Relaxed crystal structures

Cu2ZrSn (P63/mmc), relaxed in BEEF-vdW:
{"group": "P6_3/mmc", "cell": {"a": 4.366, "c": 8.477}, "sites": [["Cu", "4f", "1/3", "2/3", 0.6028], ["Zr", "2c", "1/3", "2/3", 0.25], ["Sn", "2a", 0, 0, 0]]}
